Relaxed structures from a DFT study of an O vacancy near the interface of amorphous SiO2 on amorphous InGaZnO4

They can include metastable forms and reference structures, such as a clean host or a free molecule. Learned potentials proposed many of the starting structures, and made any amorphous part.

A reaction's end (Ga20HIn20O149Si35Zn20, charge +1), relaxed in r2SCAN:
245
Lattice="11 0 0 0 11 0 0 0 26.3236" pbc="T T T"
O 6.936 4.561 0.037
Si 9.321 10.142 0.14
O 7.639 9.95 0.21
O 6.811 1.913 0.462
O 1.514 7.462 0.508
O 9.705 0.589 0.634
O 4.702 3.745 0.582
Zn 0.524 5.717 0.608
Ga 6.324 0.181 0.748
O 2.237 2.527 0.756
O 2.178 10.479 0.806
Zn 8.961 2.285 0.928
In 5.366 5.794 0.92
O 9.347 5.958 1.083
O 6.572 7.498 1.14
O 9.987 8.989 1.122
H 9.088 5.237 1.684
In 8.495 7.748 1.878
Zn 2.97 3.88 2.041
Ga 0.919 8.643 1.965
In 1.924 0.994 2.21
O 0.923 4.65 2.189
O 6.055 10.771 2.493
O 4.274 5.379 2.671
Zn 4.632 9.359 2.745
Ga 10.506 3.456 2.821
O 2.706 8.429 2.831
O 6.061 2.835 3.137
O 10.911 7.396 3.061
O 0.737 10.201 3.118
O 0.436 1.966 3.321
O 3.526 10.909 3.349
Zn 7.932 2.498 3.405
O 3.146 2.517 3.462
O 8.146 8.587 3.707
Ga 5.559 4.494 3.771
O 7.033 5.604 3.847
Zn 3.636 6.968 3.774
Zn 0.721 5.794 3.935
Zn 7.402 10.325 3.9
In 5.05 1.212 4.013
O 8.573 0.857 4.199
Ga 2.245 9.832 4.166
O 5.13 8.176 4.264
O 10.254 4.43 4.452
In 10.647 0.563 4.677
In 9.947 8.121 4.789
O 2.377 6.068 4.898
Zn 6.817 7.379 4.889
Ga 2.561 2.183 5.198
O 6.15 10.883 5.288
O 1.759 0.524 5.386
O 4.769 4.575 5.431
In 8.339 4.914 5.428
O 7.263 3.115 5.556
O 2.661 8.962 5.696
O 10.619 9.775 5.741
O 8.555 6.933 5.824
O 4.272 1.889 5.917
Zn 5.026 9.287 5.987
O 0.175 6.92 6.079
O 10.108 1.813 6.318
O 1.844 3.541 6.26
Zn 10.848 3.612 6.34
Ga 3.148 4.959 6.274
In 7.926 1.238 6.379
Ga 1.866 7.497 6.506
Ga 5.614 3.482 6.732
O 6.212 7.922 6.947
O 9.452 4.745 7.279
In 2.01 10.449 7.262
O 3.014 6.376 7.418
O 8.21 10.448 7.386
Ga 10.024 6.576 7.531
O 6.133 1.808 7.622
O 6.609 4.89 7.619
Zn 10.068 9.771 7.623
O 4.236 10.127 7.577
Ga 4.504 0.946 7.68
O 3.992 3.892 7.883
Ga 7.526 8.811 7.88
O 1.532 8.576 8.143
O 2.734 1.257 8.164
O 9.219 8.078 8.262
Zn 10.354 1.618 8.366
Ga 2.382 3.02 8.449
Zn 5.671 6.592 8.372
O 8.486 2.202 8.453
O 0.322 10.958 8.456
Ga 7.951 4.01 8.61
O 0.542 3.218 8.744
O 0.381 6.103 8.774
Ga 6.799 1.467 9.429
In 2.284 6.951 9.391
O 4.344 7.622 9.48
O 6.855 9.113 9.585
O 5.014 0.705 9.691
Ga 10.772 4.636 9.679
Zn 4.822 4.095 9.845
In 4.764 9.597 9.769
O 6.611 3.303 9.918
O 8.937 4.911 9.909
Zn 0.912 9.65 10.001
O 3.116 3.027 10.235
O 6.277 6.109 10.406
O 3.481 5.547 10.57
O 2.83 10.117 10.732
O 10.3 10.356 10.846
O 7.659 0.704 10.859
In 8.357 9.641 10.918
In 3.132 1.123 10.987
O 1.377 7.999 11.07
Ga 7.922 5.852 11.207
O 0.528 4.971 11.331
Ga 4.772 6.727 11.314
O 9.761 2.541 11.409
Zn 2.357 4.264 11.528
O 8.957 7.307 11.654
Ga 10.566 0.918 11.828
In 7.73 2.66 11.826
O 1.265 1.618 11.961
O 4.761 8.51 12.02
O 5.695 2.519 12.341
In 0.132 6.916 12.346
Zn 10.554 3.854 12.624
O 7.604 4.653 12.575
In 2.689 8.937 12.725
O 7.574 9.483 12.838
O 3.594 1.117 13.059
O 4.567 5.732 13.068
O 9.914 0.072 13.403
O 2.185 6.876 13.381
Si 5.101 1.546 13.533
O 2.453 4.178 13.455
Zn 8.505 7.895 13.55
Ga 5.75 9.206 13.519
O 5.924 0.143 13.643
O 10.236 5.519 13.654
O 10.399 8.407 13.683
O 1.361 10.178 13.738
Zn 7.901 0.21 13.752
In 5.955 4.232 13.897
Si 3.114 5.633 13.89
In 1.893 2.049 13.988
O 8.205 2.115 14.008
O 10.846 2.699 14.141
Si 10.827 9.903 14.133
O 6.622 7.751 14.38
O 4.069 9.225 14.498
O 5.097 2.543 14.779
Si 9.453 2.567 14.974
Si 9.747 5.473 15.196
O 8.64 6.669 15.402
O 9.072 4.046 15.531
O 6.35 5.306 15.54
O 3.419 5.649 15.48
Si 6.985 6.743 15.614
O 10.369 10.049 15.698
O 2.12 2.063 15.964
Si 4.041 9.715 16.064
O 9.713 1.572 16.216
O 0.014 5.701 16.157
O 5.372 10.613 16.255
O 7.891 10.784 16.434
O 2.733 10.552 16.482
Si 9.497 0.027 16.64
Si 3.588 5.127 17.011
O 6.633 7.432 17.03
Si 2.466 1.036 17.126
O 4.405 3.758 17.081
O 4.201 8.489 17.094
Si 6.508 0.201 17.217
O 6.313 1.798 17.389
O 2.089 4.953 17.628
Si 0.578 5.522 17.646
Si 4.965 2.535 17.943
Si 5.243 7.523 17.862
O 3.783 1.431 18.009
O 4.438 6.135 17.962
O 1.248 0.976 18.191
O 9.906 10.791 18.177
O 0.575 7.007 18.302
O 10.602 4.563 18.529
O 6.473 10.54 18.698
Si 10.914 0.734 19.035
O 10.069 2.09 19.323
O 5.725 8.091 19.316
O 5.367 3.082 19.431
O 2.616 8.116 19.614
Si 1.171 7.39 19.737
Si 10.356 3.594 19.795
Si 5.872 9.621 19.872
O 4.354 9.994 20.319
O 0.298 0.043 20.436
O 3.132 4.003 20.43
O 0.185 8.404 20.523
O 1.365 6.037 20.594
O 0.659 3.523 20.74
Si 4.714 3.856 20.669
O 9.148 4.153 20.76
O 5.265 5.375 20.867
Si 3.351 8.853 20.861
Si 1.798 4.579 21.103
O 6.74 9.789 21.222
Si 0.634 9.75 21.321
O 2.203 9.609 21.712
O 4.084 7.698 21.755
O 4.973 3.049 22.054
Si 5.041 6.435 22.063
Si 8.838 3.99 22.33
O 6.525 6.97 22.398
O 7.548 3.071 22.579
O 1.971 4.71 22.702
O 10.858 9.873 22.714
Si 6.769 10.386 22.741
O 6.073 0.846 22.857
O 8.942 8.093 22.913
Si 6.114 2.441 23.012
O 10.129 3.436 23.129
O 8.556 5.444 23.113
O 8.346 10.66 23.052
Si 7.866 6.957 23.244
O 4.417 5.616 23.353
Si 9.465 9.567 23.414
O 6.142 9.359 23.802
Si 2.966 5.089 23.895
O 5.827 2.872 24.556
Si 10.588 3.432 24.684
O 2.351 6.364 24.71
O 3.025 3.746 24.82
O 0.798 2.403 24.888
O 7.578 6.982 24.86
O 9.746 9.619 24.997
O 3.046 0.962 25.113
O 2.841 9.105 25.085
O 10.852 4.982 25.232
Si 2.326 2.407 25.46
O 9.208 3.138 25.525
In 8.661 5.253 25.47
In 6.114 8.506 25.629
Si 2.73 7.59 25.702
Si 3.196 10.508 25.88
Si 6.013 3.204 26.126
O 4.279 7.285 26.19
O 4.815 10.326 26.315

A reaction's end (Ga20HIn20O149Si35Zn20, charge +1), relaxed in r2SCAN:
245
Lattice="11 0 0 0 11 0 0 0 26.3236" pbc="T T T"
O 6.908 4.513 0.035
O 7.59 9.945 0.147
Si 9.286 9.95 0.109
O 4.714 10.278 0.053
O 6.708 1.838 0.318
O 9.756 0.439 0.427
O 1.529 7.455 0.537
O 4.649 3.728 0.558
Zn 0.415 5.783 0.642
Ga 6.228 0.106 0.732
O 2.182 2.526 0.738
O 2.069 10.437 0.813
In 5.386 5.777 0.926
O 9.492 5.881 1.098
O 6.656 7.425 1.127
O 9.95 8.938 1.196
Ga 0.922 8.685 1.944
Zn 2.958 3.89 2.021
In 8.607 7.472 1.989
In 1.883 1.009 2.197
O 1.003 4.713 2.238
H 9.042 3.296 2.464
O 6.058 10.775 2.495
O 4.3 5.383 2.68
Zn 4.619 9.367 2.738
O 2.712 8.449 2.844
Ga 10.637 3.625 2.938
O 6.043 2.849 3.126
O 10.945 7.447 3.112
O 0.73 10.229 3.144
O 0.322 1.973 3.21
O 3.517 10.935 3.316
O 3.097 2.531 3.457
Zn 7.882 2.515 3.548
O 8.158 8.544 3.704
Ga 5.581 4.516 3.785
Zn 3.668 6.984 3.759
O 7.053 5.628 3.915
Zn 7.423 10.294 3.869
In 5.048 1.209 4
Zn 0.776 5.903 3.998
O 8.575 0.845 4.2
Ga 2.251 9.854 4.16
O 5.144 8.204 4.269
O 10.339 4.521 4.557
In 10.654 0.609 4.671
In 9.964 8.188 4.82
O 2.438 6.124 4.942
Zn 6.839 7.409 4.916
Ga 2.595 2.217 5.218
O 6.176 10.888 5.269
O 1.759 0.576 5.377
O 4.791 4.575 5.443
O 7.315 3.125 5.536
In 8.364 4.955 5.487
O 2.669 9.017 5.707
O 10.607 9.843 5.78
O 4.304 1.898 5.91
O 8.603 6.974 5.884
Zn 5.044 9.313 5.987
O 0.216 6.989 6.101
O 10.118 1.857 6.314
O 1.887 3.574 6.285
Ga 3.187 4.992 6.3
In 7.945 1.232 6.381
Zn 10.887 3.65 6.405
Ga 1.914 7.537 6.532
Ga 5.636 3.492 6.744
O 6.229 7.933 6.953
O 9.479 4.779 7.324
In 2.014 10.488 7.257
O 3.053 6.406 7.449
O 8.198 10.475 7.439
Ga 10.043 6.628 7.535
O 6.16 1.825 7.613
O 6.652 4.9 7.603
O 4.259 10.141 7.58
Ga 4.532 0.957 7.689
Zn 10.066 9.819 7.665
O 4.031 3.914 7.902
Ga 7.538 8.818 7.903
O 2.759 1.285 8.149
O 1.573 8.616 8.168
O 9.241 8.118 8.303
Zn 10.37 1.649 8.373
Zn 5.678 6.605 8.38
O 0.344 -0.001 8.469
O 8.506 2.218 8.458
Ga 2.41 3.044 8.454
Ga 7.972 4.024 8.63
O 0.565 3.256 8.731
O 0.397 6.143 8.784
Ga 6.83 1.47 9.428
In 2.301 6.972 9.413
O 4.362 7.634 9.499
O 6.86 9.101 9.606
O 5.037 0.721 9.683
Ga 10.786 4.671 9.675
In 4.777 9.612 9.774
O 6.63 3.306 9.921
Zn 4.844 4.107 9.873
O 8.953 4.918 9.935
Zn 0.937 9.664 10.004
O 3.132 3.036 10.242
O 6.279 6.095 10.408
O 3.489 5.556 10.583
O 2.851 10.131 10.739
O 10.315 10.355 10.842
O 7.675 0.7 10.863
In 8.373 9.627 10.93
In 3.146 1.135 11
O 1.391 8.015 11.087
Ga 7.926 5.856 11.222
O 0.543 4.978 11.331
Ga 4.783 6.735 11.324
O 9.767 2.539 11.408
Zn 2.369 4.27 11.54
O 8.955 7.317 11.66
Ga 10.575 0.917 11.825
In 7.737 2.659 11.836
O 1.273 1.625 11.964
O 4.771 8.513 12.034
O 5.698 2.513 12.34
In 0.143 6.919 12.351
Zn 10.567 3.85 12.618
O 7.599 4.653 12.582
In 2.701 8.942 12.739
O 7.582 9.484 12.849
O 3.598 1.117 13.071
O 4.574 5.735 13.075
O 9.92 0.073 13.398
O 2.19 6.877 13.384
Si 5.107 1.545 13.538
O 2.462 4.179 13.467
Ga 5.759 9.205 13.534
O 10.224 5.516 13.638
Zn 8.513 7.897 13.566
O 5.929 0.142 13.655
O 10.409 8.408 13.68
O 1.367 10.186 13.742
Zn 7.908 0.212 13.751
In 5.958 4.235 13.907
Si 3.12 5.638 13.898
In 1.894 2.042 14.001
O 8.211 2.115 14.011
O 10.85 2.698 14.142
Si 10.833 9.905 14.131
O 6.631 7.754 14.399
O 4.075 9.217 14.507
O 5.104 2.545 14.781
Si 9.46 2.564 14.979
Si 9.755 5.472 15.188
O 8.65 6.667 15.408
O 9.086 4.045 15.535
O 3.427 5.669 15.485
O 6.359 5.306 15.552
Si 6.995 6.742 15.63
O 10.363 10.042 15.692
O 2.082 2.03 15.981
O 0.04 5.711 16.122
Si 4.047 9.696 16.076
O 9.711 1.56 16.215
O 5.378 10.591 16.271
O 2.736 10.528 16.489
O 7.891 10.768 16.458
Si 9.497 0.015 16.645
O 4.388 3.75 17.049
Si 3.593 5.132 17.011
Si 2.462 1.008 17.138
O 6.647 7.425 17.05
O 4.206 8.465 17.098
Si 6.506 0.189 17.237
O 6.313 1.79 17.376
O 2.093 4.968 17.626
Si 0.578 5.528 17.622
Si 4.962 2.533 17.914
Si 5.253 7.514 17.879
O 3.789 1.422 17.994
O 4.455 6.119 17.973
O 1.273 0.921 18.233
O 9.919 10.761 18.174
O 0.553 7.007 18.29
O 10.588 4.554 18.466
O 6.458 10.548 18.728
Si 10.911 0.708 19.043
O 10.07 2.074 19.271
O 5.72 8.094 19.331
O 5.36 3.103 19.389
O 2.583 8.143 19.599
Si 10.34 3.585 19.732
Si 1.149 7.394 19.724
Si 5.859 9.622 19.901
O 4.337 9.988 20.345
O 3.119 3.987 20.436
O 0.239 0.036 20.469
O 0.154 8.393 20.519
Si 4.706 3.856 20.637
O 1.371 6.041 20.575
O 0.646 3.53 20.672
O 9.111 4.124 20.674
O 5.241 5.377 20.838
Si 3.313 8.855 20.864
Si 1.777 4.575 21.084
Si 0.587 9.732 21.336
O 6.723 9.79 21.258
O 4.023 7.676 21.744
O 2.161 9.607 21.717
O 4.999 3.019 21.993
Si 4.99 6.42 22.044
Si 8.831 3.963 22.253
O 6.458 6.972 22.395
O 7.59 2.975 22.526
O 1.917 4.698 22.69
O 10.8 9.821 22.731
O 8.884 8.016 22.812
Si 6.724 10.35 22.794
O 6.065 0.827 22.909
Si 6.128 2.429 22.967
O 10.185 3.469 22.992
O 8.499 5.388 23.012
Si 7.828 6.868 23.189
O 8.3 10.574 23.174
O 4.371 5.573 23.314
Si 9.416 9.435 23.413
O 6.031 9.348 23.836
Si 2.929 5.058 23.881
O 5.812 2.936 24.484
Si 10.61 3.52 24.552
O 2.356 6.33 24.727
O 0.744 2.415 24.846
O 2.997 3.697 24.782
O 7.551 6.917 24.805
O 9.678 9.307 25.001
O 2.966 0.921 25.132
O 2.795 9.068 25.09
O 10.875 5.012 25.169
O 9.17 3.233 25.312
Si 2.263 2.387 25.442
In 8.686 5.319 25.629
In 6.147 8.42 25.624
Si 2.727 7.555 25.717
Si 3.113 10.466 25.897
Si 5.941 3.218 26.064
O 4.285 7.267 26.202
Zn 8.648 1.779 26.273

A reaction's end (Ga20HIn20O149Si35Zn20, charge +1), relaxed in r2SCAN:
245
Lattice="11 0 0 0 11 0 0 0 26.3236" pbc="T T T"
O 6.909 4.545 0.021
O 4.782 10.313 0.029
O 7.63 9.994 0.194
Si 9.303 10.197 0.226
O 6.725 1.924 0.441
O 1.531 7.473 0.505
O 4.652 3.789 0.562
Zn 0.411 5.793 0.597
Ga 6.291 0.178 0.744
O 2.257 2.501 0.719
O 2.148 10.45 0.79
O 9.604 0.639 0.863
Zn 8.74 2.364 0.859
In 5.385 5.81 0.932
O 9.476 5.958 1.034
O 6.574 7.521 1.179
O 9.997 9.039 1.165
In 8.585 7.583 1.841
Ga 0.94 8.674 1.92
Zn 2.896 3.913 1.993
In 2.023 0.992 2.187
H 10.502 1.239 2.154
O 0.877 4.625 2.156
O 6.088 10.746 2.499
Ga 10.305 3.625 2.66
O 4.246 5.369 2.67
Zn 4.678 9.322 2.711
O 0.061 1.772 2.801
O 2.771 8.45 2.805
O 5.983 2.787 3.143
O 0.014 7.417 3.07
O 0.783 10.225 3.113
Zn 7.897 2.524 3.394
O 3.577 10.927 3.356
O 2.854 2.553 3.453
O 8.179 8.514 3.641
Ga 5.517 4.465 3.76
Zn 3.644 6.966 3.77
Zn 7.489 10.268 3.839
O 6.992 5.56 3.864
Zn 0.761 5.76 3.88
In 5.146 1.118 4.066
Ga 2.289 9.816 4.129
O 8.583 0.853 4.16
O 5.139 8.174 4.289
O 10.272 4.38 4.413
In 10.642 0.538 4.659
Zn 6.841 7.359 4.838
In 9.964 8.083 4.759
O 2.384 6.068 4.901
Ga 2.591 2.183 5.239
O 1.707 0.561 5.341
O 6.266 10.814 5.304
O 4.741 4.511 5.425
In 8.345 4.886 5.402
O 7.271 3.078 5.528
O 2.618 8.978 5.688
O 10.54 9.767 5.726
O 8.56 6.903 5.793
O 4.29 1.829 5.883
Zn 5.082 9.258 6.011
O 0.176 6.907 6.079
O 10.122 1.808 6.274
O 1.855 3.539 6.297
Zn 10.858 3.61 6.334
Ga 3.152 4.961 6.283
In 7.936 1.196 6.356
Ga 1.864 7.489 6.499
Ga 5.633 3.474 6.733
O 6.24 7.905 6.975
In 2.009 10.443 7.238
O 9.461 4.727 7.256
O 3.028 6.384 7.415
Ga 10.027 6.557 7.521
O 8.209 10.474 7.492
O 6.138 1.794 7.6
O 6.627 4.877 7.6
Zn 10.069 9.751 7.625
O 4.242 10.108 7.561
Ga 4.518 0.922 7.704
O 4.009 3.876 7.884
Ga 7.535 8.808 7.913
O 2.738 1.255 8.11
O 1.532 8.571 8.138
Zn 10.359 1.606 8.348
O 9.227 8.057 8.254
O 8.499 2.196 8.425
Ga 2.384 3.012 8.443
Zn 5.689 6.587 8.387
O 0.33 10.952 8.432
Ga 7.963 3.999 8.598
O 0.543 3.198 8.752
O 0.39 6.081 8.763
Ga 6.83 1.449 9.401
In 2.283 6.944 9.389
O 4.342 7.614 9.489
O 6.859 9.076 9.621
O 5.026 0.691 9.673
Ga 10.777 4.623 9.68
Zn 4.83 4.077 9.847
In 4.772 9.583 9.789
O 6.623 3.283 9.902
O 8.941 4.913 9.892
Zn 0.919 9.647 9.993
O 3.118 3.007 10.228
O 6.269 6.084 10.399
O 3.478 5.53 10.564
O 2.834 10.117 10.733
O 7.663 0.694 10.849
O 10.309 10.363 10.835
In 8.367 9.639 10.936
In 3.134 1.118 11.01
O 1.377 7.996 11.066
Ga 7.922 5.843 11.198
O 0.527 4.964 11.332
Ga 4.766 6.714 11.313
O 9.755 2.538 11.406
Zn 2.355 4.25 11.525
O 8.952 7.3 11.653
Ga 10.567 0.919 11.829
In 7.721 2.643 11.823
O 1.265 1.623 11.969
O 4.76 8.504 12.022
O 5.683 2.51 12.331
In 0.133 6.912 12.345
Zn 10.54 3.854 12.625
O 7.603 4.641 12.563
In 2.689 8.931 12.734
O 7.579 9.481 12.853
O 3.59 1.114 13.076
O 4.567 5.727 13.064
O 9.912 0.068 13.398
O 2.185 6.87 13.376
Si 5.101 1.544 13.535
O 2.455 4.173 13.454
Ga 5.749 9.202 13.524
O 5.923 0.14 13.641
Zn 8.503 7.884 13.554
O 10.231 5.519 13.653
O 10.397 8.405 13.679
O 1.358 10.174 13.739
Zn 7.9 0.203 13.78
In 5.96 4.231 13.896
Si 3.114 5.629 13.889
In 1.887 2.053 14.001
O 8.201 2.111 14.009
O 10.839 2.698 14.14
Si 10.824 9.901 14.133
O 6.612 7.74 14.376
O 4.067 9.225 14.502
O 5.109 2.544 14.778
Si 9.447 2.567 14.976
Si 9.743 5.474 15.197
O 8.634 6.67 15.398
O 9.067 4.047 15.528
O 6.35 5.301 15.542
O 3.418 5.654 15.478
Si 6.979 6.741 15.616
O 10.359 10.049 15.697
O 2.109 2.063 15.975
Si 4.039 9.715 16.07
O 9.71 1.571 16.217
O 0.007 5.707 16.157
O 5.373 10.61 16.258
O 7.888 10.787 16.444
O 2.732 10.555 16.485
Si 9.495 0.028 16.649
Si 3.582 5.133 17.012
O 6.628 7.434 17.029
Si 2.462 1.036 17.137
O 4.388 3.757 17.07
O 4.196 8.488 17.098
Si 6.502 0.202 17.228
O 6.306 1.8 17.388
O 2.082 4.972 17.626
Si 0.567 5.535 17.651
Si 4.96 2.544 17.941
Si 5.241 7.525 17.868
O 3.782 1.435 18.014
O 4.441 6.134 17.962
O 1.249 0.969 18.205
O 9.908 10.793 18.183
O 0.558 7.024 18.299
O 10.595 4.569 18.527
O 6.461 10.546 18.71
Si 10.91 0.738 19.049
O 10.065 2.096 19.323
O 5.724 8.094 19.318
O 5.366 3.109 19.417
O 2.602 8.11 19.63
Si 1.145 7.404 19.741
Si 10.353 3.602 19.798
Si 5.863 9.622 19.886
O 4.341 9.986 20.328
O 3.138 4.071 20.394
O 0.289 0.053 20.455
O 0.163 8.422 20.528
O 1.313 6.046 20.592
O 0.672 3.521 20.722
Si 4.714 3.886 20.656
O 9.149 4.165 20.761
O 5.3 5.387 20.88
Si 3.341 8.845 20.876
Si 1.793 4.598 21.086
O 6.73 9.786 21.238
Si 0.619 9.757 21.341
O 2.19 9.6 21.726
O 4.089 7.693 21.764
O 4.936 3.05 22.028
Si 5.061 6.441 22.081
Si 8.826 4.011 22.334
O 6.538 6.994 22.429
O 7.508 3.121 22.566
O 1.977 4.723 22.68
O 10.849 9.882 22.737
O 6.068 0.865 22.832
Si 6.757 10.4 22.754
Si 6.087 2.461 22.988
O 10.108 3.398 23.104
O 8.582 5.465 23.119
O 8.946 8.124 23.059
O 8.333 10.679 23.067
Si 7.873 6.953 23.296
O 4.424 5.605 23.355
Si 9.468 9.622 23.482
O 6.117 9.402 23.835
Si 2.967 5.073 23.885
O 5.771 2.876 24.531
Si 10.571 3.409 24.659
O 2.364 6.341 24.717
O 3.005 3.704 24.773
O 0.766 2.351 24.875
O 7.529 6.949 24.897
O 3.024 0.925 25.09
O 2.842 9.083 25.064
O 9.788 9.822 25.054
O 10.882 4.932 25.193
Si 2.301 2.377 25.421
O 9.178 3.119 25.486
In 8.7 5.27 25.583
In 6.13 8.493 25.64
Si 2.742 7.572 25.697
Si 3.178 10.481 25.863
Si 5.946 3.231 26.092
O 4.288 7.287 26.195

A reaction's end (Ga20HIn20O149Si35Zn20, charge +1), relaxed in HSE06:
245
Lattice="11 0 0 0 11 0 0 0 26.3236" pbc="T T T"
O 6.897 4.518 0.021
O 4.715 10.301 0.01
O 7.582 9.94 0.14
Si 9.277 9.946 0.077
O 9.747 0.436 0.344
O 6.703 1.838 0.31
O 4.651 3.733 0.544
O 1.537 7.472 0.541
Zn 0.396 5.809 0.638
Ga 6.217 0.104 0.718
O 2.182 2.523 0.73
O 2.099 10.457 0.816
In 5.369 5.773 0.908
O 9.473 5.918 1.087
O 6.651 7.407 1.084
O 9.94 8.957 1.181
In 8.585 7.514 1.941
Zn 2.944 3.885 2.022
Ga 0.94 8.691 1.954
In 1.882 1.014 2.194
O 0.983 4.715 2.226
H 9.033 3.331 2.46
O 6.042 10.769 2.479
O 4.306 5.383 2.672
Zn 4.605 9.378 2.765
Ga 10.635 3.62 2.934
O 2.719 8.461 2.857
O 10.964 7.462 3.11
O 0.74 10.238 3.127
O 0.293 1.957 3.179
O 6.019 2.835 3.154
O 3.509 10.946 3.344
O 3.058 2.527 3.456
Zn 7.869 2.529 3.552
O 8.153 8.546 3.669
Ga 5.561 4.507 3.794
Zn 3.661 6.984 3.767
Zn 7.425 10.306 3.849
O 7.034 5.6 3.927
In 5.044 1.198 4.012
Zn 0.776 5.902 3.982
O 8.563 0.86 4.202
Ga 2.236 9.867 4.171
O 5.139 8.201 4.285
O 10.339 4.517 4.551
In 10.638 0.619 4.658
In 9.949 8.173 4.793
O 2.427 6.124 4.947
Zn 6.839 7.399 4.886
Ga 2.582 2.203 5.219
O 6.178 10.887 5.257
O 1.729 0.571 5.381
O 7.319 3.143 5.549
O 4.768 4.561 5.452
In 8.377 4.958 5.468
O 2.626 9.022 5.716
O 10.547 9.847 5.725
O 8.59 6.971 5.841
O 4.285 1.879 5.898
Zn 5.072 9.316 5.998
O 0.199 7.011 6.106
O 10.106 1.858 6.306
O 1.877 3.567 6.272
Ga 3.164 4.984 6.304
In 7.942 1.25 6.379
Zn 10.879 3.651 6.403
Ga 1.898 7.538 6.542
Ga 5.634 3.512 6.755
O 6.243 7.95 6.979
O 9.469 4.8 7.314
In 2.008 10.486 7.262
O 8.188 10.505 7.444
O 3.011 6.39 7.457
Ga 10.044 6.634 7.537
O 6.143 1.839 7.602
O 6.633 4.902 7.629
Zn 10.055 9.827 7.614
O 4.251 10.149 7.573
Ga 4.518 0.965 7.674
O 4.008 3.897 7.904
Ga 7.54 8.85 7.914
O 2.746 1.281 8.125
O 1.583 8.621 8.183
O 9.235 8.129 8.27
Zn 10.36 1.648 8.366
O 8.49 2.231 8.448
Zn 5.712 6.63 8.409
Ga 2.398 3.027 8.464
O 0.329 10.987 8.454
Ga 7.963 4.028 8.63
O 0.558 3.262 8.729
O 0.388 6.156 8.795
Ga 6.806 1.492 9.416
In 2.303 6.978 9.418
O 4.358 7.646 9.511
O 6.858 9.136 9.614
O 5.025 0.724 9.667
Ga 10.787 4.679 9.675
In 4.761 9.623 9.748
O 6.618 3.315 9.924
Zn 4.822 4.086 9.86
O 8.954 4.901 9.935
Zn 0.924 9.655 10.014
O 3.111 3.013 10.251
O 6.301 6.136 10.42
O 3.504 5.555 10.575
O 2.861 10.136 10.749
O 7.662 0.729 10.841
In 8.351 9.698 10.932
O 10.304 10.37 10.854
In 3.148 1.128 11.04
O 1.395 8.002 11.1
Ga 7.938 5.845 11.226
O 0.541 4.971 11.333
Ga 4.79 6.736 11.326
O 9.773 2.513 11.443
Zn 2.373 4.284 11.537
O 8.98 7.281 11.681
In 7.747 2.648 11.84
Ga 10.591 0.905 11.872
O 1.288 1.601 12.009
O 4.76 8.495 12.061
O 5.722 2.497 12.345
In 0.138 6.91 12.359
Zn 10.571 3.841 12.631
O 7.598 4.633 12.572
In 2.706 8.912 12.752
O 7.58 9.49 12.838
O 3.617 1.143 13.093
O 4.582 5.719 13.074
O 9.934 0.042 13.426
O 2.204 6.86 13.384
Si 5.133 1.548 13.549
O 2.477 4.175 13.466
Ga 5.763 9.2 13.542
Zn 8.517 7.899 13.552
O 5.938 0.139 13.675
O 10.243 5.501 13.655
O 10.411 8.385 13.701
Zn 7.917 0.197 13.803
O 1.375 10.131 13.755
In 5.976 4.24 13.905
Si 3.135 5.629 13.901
In 1.919 2.073 14.023
O 8.241 2.101 14.018
O 10.87 2.688 14.156
Si 10.845 9.874 14.155
O 6.667 7.775 14.422
O 4.092 9.218 14.521
O 5.146 2.557 14.78
Si 9.482 2.55 14.989
Si 9.77 5.458 15.2
O 8.667 6.648 15.42
O 9.109 4.029 15.547
O 6.369 5.319 15.535
O 3.436 5.656 15.486
Si 7.021 6.743 15.638
O 10.368 10.019 15.712
O 2.098 1.999 15.993
O 0.05 5.704 16.134
Si 4.069 9.688 16.088
O 9.733 1.542 16.22
O 5.392 10.59 16.29
O 2.758 10.51 16.514
O 7.902 10.776 16.474
Si 9.511 0.004 16.659
Si 3.605 5.13 17.013
O 4.388 3.743 17.057
O 6.675 7.408 17.064
O 4.238 8.452 17.096
Si 2.477 0.988 17.154
Si 6.517 0.191 17.254
O 6.315 1.788 17.396
O 2.106 4.981 17.63
Si 0.589 5.528 17.632
Si 4.962 2.531 17.925
Si 5.278 7.503 17.88
O 3.796 1.417 18.008
O 4.475 6.113 17.967
O 1.289 0.895 18.246
O 9.931 10.752 18.185
O 0.552 7.005 18.299
O 10.605 4.548 18.472
O 6.471 10.547 18.739
Si 10.927 0.696 19.052
O 10.097 2.066 19.267
O 5.736 8.091 19.329
O 5.351 3.106 19.396
O 2.579 8.148 19.599
Si 10.348 3.576 19.73
Si 1.152 7.392 19.73
Si 5.867 9.615 19.902
O 4.345 9.977 20.343
O 0.243 0.028 20.48
O 3.111 3.971 20.466
O 0.161 8.387 20.529
Si 4.699 3.849 20.647
O 1.384 6.039 20.572
O 0.64 3.536 20.684
O 9.104 4.098 20.656
O 5.226 5.371 20.843
Si 3.315 8.854 20.861
Si 1.771 4.576 21.096
Si 0.595 9.725 21.343
O 6.729 9.787 21.254
O 4.018 7.674 21.737
O 2.168 9.608 21.716
O 5.009 3.012 21.994
Si 4.978 6.417 22.042
Si 8.829 3.958 22.236
O 6.443 6.966 22.395
O 7.596 2.968 22.527
O 1.898 4.716 22.699
O 10.807 9.805 22.736
O 8.873 8.012 22.779
Si 6.736 10.348 22.785
O 6.079 0.822 22.901
Si 6.136 2.421 22.963
O 10.179 3.479 22.986
O 8.493 5.39 22.962
Si 7.826 6.861 23.161
O 8.312 10.569 23.158
O 4.351 5.579 23.311
Si 9.414 9.418 23.395
O 6.05 9.349 23.829
Si 2.913 5.07 23.885
O 5.818 2.922 24.479
Si 10.6 3.548 24.543
O 2.35 6.341 24.733
O 0.731 2.446 24.848
O 2.984 3.71 24.782
O 7.562 6.905 24.777
O 9.651 9.268 24.983
O 2.942 0.931 25.112
O 2.786 9.08 25.088
O 10.851 5.038 25.16
O 9.167 3.26 25.307
Si 2.251 2.397 25.435
In 8.674 5.329 25.634
In 6.152 8.411 25.599
Si 2.726 7.571 25.715
Si 3.114 10.483 25.882
Si 5.94 3.218 26.055
Zn 8.629 1.768 26.197
O 4.283 7.274 26.189
